Relaxed crystal structures

HgSnTeO6 (P-31c), relaxed in r2SCAN:
{"group": "P-31c", "cell": {"a": 5.321, "c": 9.769}, "sites": [["Hg", "2b", 0, 0, 0], ["Sn", "2c", "1/3", "2/3", 0.25], ["Te", "2d", "2/3", "1/3", 0.25], ["O", "12i", 0.0191, 0.3799, 0.6395]]}

TiSn9O20 (Cmmm), relaxed in r2SCAN:
{"group": "Cmmm", "cell": {"a": 6.715, "b": 6.71, "c": 15.906}, "sites": [["Ti", "2a", 0, 0, 0], ["Sn", "2c", 0.5, 0, 0.5], ["Sn", "4k", 0, 0, 0.1965], ["Sn", "4k", 0, 0, 0.3989], ["Sn", "4l", 0, 0.5, 0.0972], ["Sn", "4l", 0, 0.5, 0.2985], ["O", "4h", 0.194, 0, 0.5], ["O", "4i", 0, 0.2973, 0], ["O", "8n", 0, 0.3058, 0.1976], ["O", "8n", 0, 0.3059, 0.3992], ["O", "8o", 0.1908, 0, 0.0942], ["O", "8o", 0.194, 0, 0.2979]]}
